Relaxed surfaces of Cd4TeS3 (R3m)

Miller indices refer to the conventional cell with roughly a = 4.3 Å, c = 42.4 Å. A slab's termination, or an adsorbate's site, needn't be the most stable one. Unless it was free, the lattice is the bulk crystal's, which may come from another functional.

A (0001) slab (4 Cd, 3 S and 1 Te atoms), relaxed in r2SCAN+rVV10 with the first 4 atoms held:
8
Lattice="4.2488 0 0 -2.1244 3.6795 0 0 0 25.4905" pbc="T T F"
S 0 2.453 10.943
Cd 2.124 1.227 11.696
S 2.124 1.227 14.236
Cd 0 0 14.992
Te 0 0 7.067
Cd 0 2.453 8.357
S 0 0 17.648
Cd 0 2.453 17.894

A (10-17) slab (32 Cd, 24 S and 8 Te atoms), relaxed in r2SCAN+rVV10 with the first 22 atoms held:
64
Lattice="8.4975 0 0 -2.1244 16.3567 0 0 0 26.9076" pbc="T T F"
Cd 0 3.018 11.655
Cd 4.249 3.018 11.655
S 2.124 14.641 11.692
S 6.373 14.641 11.692
Cd 0 15.926 12.341
Cd 4.249 15.926 12.341
Te 0 10.803 12.618
Te 4.249 10.803 12.618
Cd 2.124 12.498 13.014
Cd 6.373 12.498 13.014
S 2.124 7.111 13.454
S 6.373 7.111 13.454
S 0 3.662 14.14
S 4.249 3.662 14.14
Cd 0 8.41 14.094
Cd 4.249 8.41 14.094
S 2.124 0.216 14.824
S 6.373 0.216 14.824
Cd 2.124 4.95 14.787
Cd 6.373 4.95 14.787
Cd 0 1.5 15.473
Cd 4.249 1.5 15.473
S 2.11 3.398 7.108
S -2.102 16.207 7.924
S 2.106 16.24 7.903
Cd 0.591 4.533 8.533
Cd 3.642 4.517 8.532
Cd 2.121 0.929 8.598
S 0.016 12.658 8.646
S 4.235 12.732 8.709
Cd 6.376 0.482 8.829
Te 2.133 8.694 8.898
Te 6.364 8.811 8.864
Cd 2.087 13.945 9.077
Cd 6.411 13.893 9.066
Cd 0.022 10.43 9.718
Cd 4.227 10.469 9.706
S -0.072 5.372 10.63
S 4.32 5.365 10.621
Cd 2.128 6.929 10.942
Cd 6.369 7.048 10.89
S 2.124 1.817 11.058
S 6.374 1.8 11.065
Te 2.138 13.185 15.755
Te 6.361 12.674 15.938
Cd 2.131 10.558 16.331
S 0.098 9.175 16.485
S 4.162 9.174 16.486
Cd -0.168 14.551 16.464
Cd 4.422 14.577 16.504
S 6.377 5.508 17.225
S 2.131 6 17.429
Cd 6.379 10.172 17.379
Cd 6.37 3.191 17.922
Cd 2.134 3.646 17.939
S 4.142 2.141 18.015
S 0.111 2.162 18.015
Cd -0.261 7.172 17.989
Cd 4.521 7.173 17.99
Cd 2.051 16.204 18.986
Cd -2.036 16.269 19.069
S 6.381 8.407 19.274
Te -0.012 14.54 19.354
Te 4.271 14.747 19.365

A (11-29) slab (48 Cd, 36 S and 12 Te atoms), relaxed in r2SCAN+rVV10 with the first 34 atoms held:
96
Lattice="14.7182 0 0 -1.2265 15.3117 0 0 0 25.9697" pbc="T T F"
S 1.227 13.526 11.053
S 8.586 13.526 11.053
Cd 3.68 14.213 11.368
Cd 11.039 14.213 11.368
S 2.453 9.647 11.614
S 9.812 9.647 11.614
Cd 4.906 10.332 11.928
Cd 12.265 10.332 11.928
Te 3.68 5.351 11.984
Te 11.039 5.351 11.984
S 4.906 1.211 12.425
S 12.265 1.211 12.425
Cd 6.133 6.474 12.498
Cd 13.492 6.474 12.498
Cd 0 1.91 12.745
Cd 7.359 1.91 12.745
S 4.906 12.641 12.985
S 12.265 12.641 12.985
Cd 0 13.329 13.3
Cd 7.359 13.329 13.3
S 6.133 8.763 13.546
S 13.492 8.763 13.546
Te 0 4.466 13.915
Te 7.359 4.466 13.915
Cd 1.227 9.448 13.859
Cd 8.586 9.448 13.859
S 1.227 0.326 14.357
S 8.586 0.326 14.357
Cd 2.453 5.59 14.43
Cd 9.812 5.59 14.43
Cd 3.68 1.026 14.677
Cd 11.039 1.026 14.677
S 1.227 11.757 14.916
S 8.586 11.757 14.916
S 1.974 0.489 7.265
Te 10.855 6.945 7.618
Te 3.578 8.047 7.629
S 9.555 11.207 7.625
S 1.663 11.619 7.741
Cd 4.245 0.662 8.259
Cd 3.886 10.841 8.371
Cd 11.514 12.175 8.47
Cd 0.524 13.714 8.545
Cd 14.618 1.142 8.625
S 12.643 2.751 8.575
S 4.788 3.069 8.612
Cd 12.798 8.428 8.57
Cd 5.959 8.072 8.873
S 4.681 14.218 9.03
S 12.651 14.136 9.382
Cd 6.961 3.573 9.548
Cd 14.295 4.232 9.606
S 6.057 10.504 9.701
S 13.297 10.574 9.673
Cd 8.588 11.177 9.84
Cd 6.854 14.948 9.903
Te 0.027 6.841 9.991
Te 7.542 6.25 10.081
Cd 1.037 11.093 10.134
Cd 2.759 7.436 10.235
Cd 10.137 7.496 10.191
S 8.675 2.024 10.529
S 1.134 2.392 10.591
Cd 11.248 2.781 10.659
Cd 3.603 2.783 10.81
Cd 3.694 12.301 15.081
Cd 11.191 12.267 15.167
S 9.973 7.91 15.4
S 2.444 7.862 15.467
Cd 4.854 8.579 15.775
Te 3.803 3.568 15.89
Te 11.282 3.625 15.91
Cd 12.533 8.691 15.916
S 11.174 14.735 16.095
S 3.498 14.624 16.284
Cd 7.104 0.155 16.578
Cd 6.357 4.494 16.58
Cd 13.92 4.843 16.589
Cd 0.114 0.316 16.667
Cd 8.045 7.511 16.676
Cd 6.803 11.89 16.662
S 4.671 10.812 16.901
S 11.677 10.768 17.07
Cd 9.254 14.203 17.331
Cd 0.951 8.638 17.366
Cd 1.783 12.851 17.351
Cd 9.331 2.976 17.53
S 5.958 6.878 17.459
S 13.674 7.142 17.518
Cd 2.038 2.95 17.74
Cd 13.721 11.719 17.973
S 7.126 13.843 18.207
S -0.184 14.063 18.337
Te 6.947 2.4 18.415
Te 14.262 2.619 18.388
S 1.185 10.677 18.65

A (10-17) slab (16 Cd, 12 S and 4 Te atoms), relaxed in r2SCAN+rVV10 with the first 13 atoms held:
32
Lattice="4.2488 0 0 -2.1244 16.3567 0 0 0 26.4676" pbc="T T F"
S 2.124 1.731 11.008
Cd 2.124 6.478 10.962
Cd 0 3.018 11.655
S 2.124 14.641 11.692
Cd 0 15.926 12.341
Te 0 10.803 12.618
Cd 2.124 12.498 13.014
S 2.124 7.111 13.454
S 0 3.662 14.14
Cd 0 8.41 14.094
S 2.124 0.216 14.824
Cd 2.124 4.95 14.787
Cd 0 1.5 15.473
S 2.124 3.37 7.291
S 2.124 16.176 7.952
Cd 0 4.083 8.221
Cd 2.124 1.03 8.347
S 0 12.643 8.893
Te 2.124 8.567 9.108
Cd 2.124 13.971 9.065
Cd 0 10.333 9.623
S 0 5.225 10.525
Te 2.124 13.13 15.775
Cd 2.124 10.484 16.22
Cd 0 14.706 16.581
S 0 9.192 16.675
Cd 0 6.821 17.207
S 2.124 5.568 17.403
Cd 2.124 3.168 17.918
S 0 1.954 18.097
Cd 2.124 16.058 19.14
Te 0 14.455 19.457

A (1 1 -2 12) slab (24 Cd, 18 S and 6 Te atoms), relaxed in r2SCAN+rVV10 with the first 16 atoms held:
48
Lattice="7.3591 0 0 2.453 16.3107 0 0 0 24.1423" pbc="T T F"
S 4.906 1.137 10.817
Te 3.68 5.3 10.869
S 8.586 13.527 10.913
S 2.453 9.61 11.011
Cd 7.359 1.793 11.217
Cd 3.68 14.173 11.307
Cd 4.906 10.252 11.403
Cd 6.133 6.354 11.512
S 1.227 0.03 12.63
Te 7.359 4.193 12.682
S 4.906 12.42 12.726
S 6.133 8.503 12.824
Cd 3.68 0.686 13.03
Cd 7.359 13.066 13.12
Cd 8.586 9.146 13.216
Cd 2.453 5.247 13.326
Te 3.206 8.83 7.035
S 4.718 3.262 7.079
S 8.777 14.766 7.328
S 2.637 11.207 7.375
Cd 6.797 3.735 8.093
Cd 3.113 16.212 8.129
Cd 5.691 8.516 8.179
Cd 4.575 12.411 8.353
Te 7.34 6.47 8.878
S 1.203 2.171 9.007
Cd 3.73 2.855 9.25
S 6.224 10.721 9.232
S 4.968 14.679 9.164
Cd 7.483 15.313 9.338
Cd 2.517 7.518 9.58
Cd 8.678 11.408 9.597
S 7.461 15.302 14.372
Te 3.9 3.091 14.5
S 8.522 11.363 14.494
S 2.504 7.376 14.576
Cd 3.598 11.864 14.929
Cd 2.537 16.057 14.947
Cd 4.923 8.06 15.177
Cd 6.447 4.114 15.375
Cd 5.578 14.586 15.593
Cd 2 2.463 16.183
S 3.437 14.108 16.319
S 4.772 10.274 16.39
S 6.119 6.236 16.507
Cd 8.171 7.73 16.539
Cd 7.271 10.216 16.486
Te 6.981 1.742 16.949

A (0 1 -1 11) slab (32 Cd, 24 S and 8 Te atoms), relaxed in r2SCAN+rVV10 with the first 26 atoms held:
64
Lattice="8.4975 0 0 2.1244 19.387 0 0 0 24.9495" pbc="T T F"
Cd 2.124 14.269 10.723
Cd 6.373 14.269 10.723
S 2.124 7.397 10.894
S 6.373 7.397 10.894
Cd 2.124 18.325 11.237
Cd 6.373 18.325 11.237
Te 2.124 11.675 11.625
Te 6.373 11.675 11.625
Cd 4.249 3.012 11.769
Cd 8.498 3.012 11.769
Cd 4.249 7.095 12.31
Cd 8.498 7.095 12.31
S 2.124 16.077 12.475
S 6.373 16.077 12.475
S 4.249 0.762 13.005
S 8.498 0.762 13.005
Cd 4.249 11.709 13.365
Cd 8.498 11.709 13.365
S 4.249 4.836 13.537
S 8.498 4.836 13.537
Cd 4.249 15.764 13.879
Cd 8.498 15.764 13.879
Te 4.249 9.114 14.267
Te 8.498 9.114 14.267
Cd 2.124 0.452 14.412
Cd 6.373 0.452 14.412
S 8.498 1.174 6.935
S 8.498 6.889 7.748
S 4.249 6.883 7.758
S 4.249 8.963 8.179
S 8.499 8.966 8.185
Cd 1.56 1.782 8.627
Cd 6.938 1.779 8.629
Te 4.247 14.173 8.747
Te 8.499 14.163 8.749
Cd 4.187 16.746 8.844
Cd 8.558 16.737 8.85
Cd 2.117 5.915 8.943
Cd 6.38 5.914 8.943
Cd 6.371 9.55 9.655
Cd 2.129 9.552 9.656
S 4.274 18.884 9.868
S 8.472 18.879 9.866
S 2.149 3.529 10.215
S 6.349 3.527 10.216
Cd 2.101 4.924 14.99
Cd 6.411 4.892 14.993
S 4.222 13.538 15.069
S 8.571 13.537 15.072
S 4.24 17.587 15.594
S 8.496 17.586 15.596
S 2.124 2.547 15.986
S 6.346 2.523 15.989
Cd 6.425 12.635 16.098
Cd 6.418 9.108 16.169
Cd 2.081 9.298 16.152
Cd 2.209 12.025 16.258
Cd 6.369 18.341 16.879
Cd 2.12 18.376 16.882
Cd 4.227 1.594 17.07
Cd 8.49 1.638 17.05
Te 7.167 6.478 17.221
Te 1.465 6.618 17.182
S 6.205 10.943 17.745

A (11-29) slab (24 Cd, 18 S and 6 Te atoms), relaxed in r2SCAN+rVV10 with the first 18 atoms held:
48
Lattice="7.3591 0 0 -1.2265 15.3117 0 0 0 25.73" pbc="T T F"
Cd 3.68 2.794 10.813
S 1.227 13.526 11.053
Cd 3.68 14.213 11.368
S 2.453 9.647 11.614
Cd 4.906 10.332 11.928
Te 3.68 5.351 11.984
S 4.906 1.211 12.425
Cd 6.133 6.474 12.498
Cd 0 1.91 12.745
S 4.906 12.641 12.985
Cd 0 13.329 13.3
S 6.133 8.763 13.546
Te 0 4.466 13.915
Cd 1.227 9.448 13.859
S 1.227 0.326 14.357
Cd 2.453 5.59 14.43
Cd 3.68 1.026 14.677
S 1.227 11.757 14.916
S 1.46 14.346 7.292
Te 3.141 8.392 7.744
S 2.606 10.803 7.806
Cd 4.359 0.556 8.04
S 4.729 2.947 8.503
Cd 4.571 12.056 8.652
Cd 5.635 8.192 8.888
S 4.97 14.397 9.16
Cd 0.109 14.98 9.225
Cd 6.91 3.446 9.47
S 6.224 10.475 9.707
Te -0.055 6.256 9.829
Cd 1.306 11.27 10.005
Cd 2.498 7.393 10.434
S 1.248 1.973 10.47
Cd 3.674 12.429 15.269
S 2.589 7.926 15.374
Cd 5.078 8.66 15.933
Te 3.512 3.575 16.013
S 3.835 14.789 16.131
Cd 6.136 4.347 16.524
Cd 0.738 7.324 16.715
Cd 0.056 0.37 16.796
Cd -0.431 12.106 16.808
S 4.799 10.893 16.902
S 5.956 6.824 17.44
Cd 2.28 15.241 18.111
S 0.066 13.978 18.22
Te 7.074 2.634 18.443
Cd 2.493 2.352 18.49

A (11-20) slab (16 Cd, 12 S and 4 Te atoms), relaxed in RPBE with the first 16 atoms held:
32
Lattice="7.5642 0 0 2.5214 14.3309 0 0 0 20.9308" pbc="T T F"
S 3.782 2.576 9.374
Cd 6.303 3.375 9.374
S 6.303 5.978 9.374
Cd 1.261 6.775 9.374
S 8.825 9.381 9.374
Cd 3.782 10.184 9.374
Te 3.782 13.077 9.374
Cd 6.303 14.322 9.374
S 7.564 2.576 11.557
Cd 2.521 3.375 11.557
S 2.521 5.978 11.557
Cd 5.043 6.775 11.557
S 5.043 9.381 11.557
Cd 7.564 10.184 11.557
Te 7.564 13.077 11.557
Cd 2.521 14.322 11.557
Te 7.296 13.238 6.78
S 7.469 2.576 7.21
S 2.442 6.027 7.201
S 5.001 9.472 7.233
Cd 7.179 0.09 7.507
Cd 2.132 3.595 7.706
Cd 4.676 7.041 7.719
Cd 7.237 10.585 7.733
Cd 5.914 3.595 13.225
Cd 8.458 7.041 13.212
Cd 3.455 10.585 13.198
Cd 3.397 0.09 13.424
S 3.687 2.576 13.721
S 6.224 6.027 13.73
S 8.783 9.472 13.698
Te 3.514 13.238 14.151

A (11-20) slab with H added as an adsorbate (16 Cd, 1 H, 12 S and 4 Te atoms), relaxed in RPBE with the first 16 atoms held:
33
Lattice="7.5642 0 0 2.5214 14.3309 0 0 0 20.9308" pbc="T T F"
Te 7.296 13.238 5.53
S 7.469 2.576 5.96
S 2.442 6.027 5.951
S 5.001 9.472 5.983
Cd 7.179 0.09 6.257
Cd 2.132 3.595 6.456
Cd 4.676 7.041 6.469
Cd 7.237 10.585 6.483
S 3.782 2.576 8.124
Cd 6.303 3.375 8.124
S 6.303 5.978 8.124
Cd 1.261 6.775 8.124
S 8.825 9.381 8.124
Cd 3.782 10.184 8.124
Te 3.782 13.077 8.124
Cd 6.303 14.322 8.124
S 2.583 5.926 10.248
Cd 7.533 10.249 10.211
S 7.592 2.477 10.31
S 5.059 9.417 10.349
Cd 2.553 3.287 10.364
Cd 5.104 6.757 10.375
Te 7.537 13.133 10.471
Cd 2.641 14.191 10.558
Cd 5.976 3.501 11.984
Cd 8.466 6.626 11.951
Cd 3.823 10.753 12.101
S 9.068 9.252 12.252
Cd 3.435 0.176 12.363
S 3.69 2.649 12.597
S 6.193 5.962 12.598
Te 3.572 13.284 13.202
H 8.359 9.705 13.316

A (11-20) slab with H added as an adsorbate (16 Cd, 1 H, 12 S and 4 Te atoms), relaxed in RPBE with the first 16 atoms held:
33
Lattice="7.5642 0 0 2.5214 14.3309 0 0 0 20.9308" pbc="T T F"
Te 7.296 13.238 5.53
S 7.469 2.576 5.96
S 2.442 6.027 5.951
S 5.001 9.472 5.983
Cd 7.179 0.09 6.257
Cd 2.132 3.595 6.456
Cd 4.676 7.041 6.469
Cd 7.237 10.585 6.483
S 3.782 2.576 8.124
Cd 6.303 3.375 8.124
S 6.303 5.978 8.124
Cd 1.261 6.775 8.124
S 8.825 9.381 8.124
Cd 3.782 10.184 8.124
Te 3.782 13.077 8.124
Cd 6.303 14.322 8.124
S 2.557 5.906 10.281
S 5.083 9.395 10.299
H 7.278 1.507 10.446
Cd 2.71 3.304 10.403
Cd 5.078 6.774 10.351
Cd 7.634 10.112 10.389
Te 7.546 13.077 10.434
S 7.516 2.843 10.454
Cd 2.785 13.285 10.78
Cd 8.538 6.933 11.992
Cd 3.598 10.205 12.192
Cd 5.772 3.69 12.309
Cd 6.017 14.3 12.469
S 6.223 6.108 12.584
S 8.813 9.366 12.56
S 3.611 2.496 12.675
Te 3.771 12.851 13.366

A (11-20) slab with H added as an adsorbate (16 Cd, 1 H, 12 S and 4 Te atoms), relaxed in RPBE with the first 16 atoms held:
33
Lattice="7.5642 0 0 2.5214 14.3309 0 0 0 20.9308" pbc="T T F"
Te 7.296 13.238 5.53
S 7.469 2.576 5.96
S 2.442 6.027 5.951
S 5.001 9.472 5.983
Cd 7.179 0.09 6.257
Cd 2.132 3.595 6.456
Cd 4.676 7.041 6.469
Cd 7.237 10.585 6.483
S 3.782 2.576 8.124
Cd 6.303 3.375 8.124
S 6.303 5.978 8.124
Cd 1.261 6.775 8.124
S 8.825 9.381 8.124
Cd 3.782 10.184 8.124
Te 3.782 13.077 8.124
Cd 6.303 14.322 8.124
S 7.625 2.495 10.258
S 2.547 5.955 10.257
Cd 5.082 6.77 10.346
S 5.079 9.376 10.263
Cd 2.561 3.349 10.37
Cd 7.614 10.121 10.372
Te 7.545 13.087 10.436
Cd 2.614 14.207 10.528
Cd 6.032 3.567 11.915
Cd 8.474 6.926 11.947
Cd 3.55 9.998 12.246
Cd 3.537 0.235 12.27
S 3.765 2.701 12.548
S 6.23 5.984 12.51
S 8.691 9.35 12.563
H 3.812 11.95 12.952
Te 3.568 13.722 13.257

A (11-20) slab (16 Cd, 12 S and 4 Te atoms), relaxed in RPBE with the first 16 atoms held:
32
Lattice="7.5642 0 0 2.5214 14.3309 0 0 0 20.9308" pbc="T T F"
Te 7.296 13.238 5.53
S 7.469 2.576 5.96
S 2.442 6.027 5.951
S 5.001 9.472 5.983
Cd 7.179 0.09 6.257
Cd 2.132 3.595 6.456
Cd 4.676 7.041 6.469
Cd 7.237 10.585 6.483
S 3.782 2.576 8.124
Cd 6.303 3.375 8.124
S 6.303 5.978 8.124
Cd 1.261 6.775 8.124
S 8.825 9.381 8.124
Cd 3.782 10.184 8.124
Te 3.782 13.077 8.124
Cd 6.303 14.322 8.124
S 2.574 5.936 10.244
S 7.619 2.446 10.272
S 5.06 9.427 10.304
Cd 2.546 3.318 10.382
Cd 5.073 6.803 10.367
Cd 7.6 10.195 10.36
Te 7.558 13.105 10.396
Cd 2.648 14.151 10.583
Cd 6.014 3.536 11.921
Cd 8.535 6.99 11.919
Cd 3.5 10.532 12.013
Cd 3.444 0.105 12.294
S 3.759 2.591 12.531
S 6.302 5.975 12.467
S 8.824 9.421 12.474
Te 3.625 13.144 13.11
